Relaxed structures: Im-3m V(100) on P4/mmm PdHg(101)

5 cells of V(100) on 3 of PdHg(101), with [001] along [010]; the film is strained by +1.7% and −2.3% in the plane and +0.4% along its normal. The learned potential PET-MAD placed the film on the substrate, for up to three pairs of terminations. DFT then relaxed up to 6 Å on each side of the interface, with the rest of the substrate held and the rest of the film rigid, and the same atoms of each slab alone.

The interface (Hg15Pd15V40), relaxed in r2SCAN+rVV10:
70
Lattice="3.0299 0 0 0 14.5585 0 0 0 35.84" pbc="T T F"
Hg 1.507 4.413 6.776
Hg 1.507 9.266 6.776
Hg 1.507 14.119 6.776
Pd 3.023 2.018 7.05
Pd 3.023 6.87 7.05
Pd 3.023 11.723 7.05
Hg 1.511 1.539 9.31
Pd 3.029 3.997 9.291
Hg 1.511 6.392 9.31
Pd 3.029 8.85 9.291
Hg 1.511 11.245 9.31
Pd 3.029 13.703 9.291
Pd 0 1.069 11.64
Hg 1.515 3.496 11.64
Pd 0 5.922 11.64
Hg 1.515 8.349 11.64
Pd 0 10.775 11.64
Hg 1.515 13.201 11.64
Pd 0.131 12.589 13.777
Pd 2.915 3.13 14
Pd 2.978 7.861 14.014
Hg 1.408 0.757 14.083
Hg 1.454 5.529 14.238
Hg 1.552 10.258 14.169
Hg 1.802 13.068 15.936
Hg 1.079 2.888 16.471
Hg 0.84 8.516 16.548
Pd 0.847 5.699 16.995
Pd 0.394 0.247 17.427
Pd 0.404 11.27 17.396
V 2.351 4.287 18.668
V 2.302 7.13 18.657
V 1.943 13.022 18.848
V 1.974 1.667 18.921
V 1.982 9.819 18.879
V 0.677 5.727 20.126
V 0.506 11.521 20.241
V 0.583 2.893 20.332
V 0.57 8.565 20.29
V 0.508 14.494 20.258
V 2.047 1.322 21.739
V 2.117 4.306 21.703
V 2.105 7.168 21.685
V 2.042 10.116 21.716
V 2.026 12.997 21.702
V 0.562 5.733 23.186
V 0.538 8.637 23.242
V 0.519 11.55 23.228
V 0.521 14.445 23.238
V 0.544 2.818 23.261
V 2.05 1.357 24.692
V 2.05 4.269 24.692
V 2.05 7.18 24.692
V 2.05 10.092 24.692
V 2.05 13.004 24.692
V 0.534 2.812 26.22
V 0.534 5.724 26.22
V 0.534 8.635 26.22
V 0.534 11.547 26.22
V 0.534 14.459 26.22
V 2.048 1.353 27.723
V 2.048 4.265 27.723
V 2.048 7.176 27.723
V 2.048 10.088 27.723
V 2.048 13 27.723
V 0.53 2.807 29.067
V 0.53 5.719 29.067
V 0.53 8.631 29.067
V 0.53 11.542 29.067
V 0.53 14.454 29.067

The strained slab of Im-3m V(100) alone (V40), relaxed in r2SCAN+rVV10:
40
Lattice="3.0299 0 0 0 14.5585 0 0 0 24" pbc="T T F"
V 2.057 1.363 6.955
V 2.057 4.275 6.955
V 2.057 7.186 6.955
V 2.057 10.098 6.955
V 2.057 13.01 6.955
V 0.544 2.82 8.255
V 0.544 5.732 8.255
V 0.544 8.644 8.255
V 0.544 11.555 8.255
V 0.544 14.467 8.255
V 2.059 1.366 9.745
V 2.059 4.277 9.745
V 2.059 7.189 9.745
V 2.059 10.101 9.745
V 2.059 13.012 9.745
V 0.545 2.823 11.272
V 0.545 5.735 11.272
V 0.545 8.646 11.272
V 0.545 11.558 11.272
V 0.545 14.47 11.272
V 2.061 1.368 12.724
V 2.061 4.28 12.724
V 2.061 7.191 12.724
V 2.061 10.103 12.724
V 2.061 13.015 12.724
V 0.545 2.823 14.252
V 0.545 5.735 14.252
V 0.545 8.646 14.252
V 0.545 11.558 14.252
V 0.545 14.47 14.252
V 2.059 1.364 15.755
V 2.059 4.276 15.755
V 2.059 7.188 15.755
V 2.059 10.099 15.755
V 2.059 13.011 15.755
V 0.541 2.818 17.1
V 0.541 5.73 17.1
V 0.541 8.642 17.1
V 0.541 11.553 17.1
V 0.541 14.465 17.1
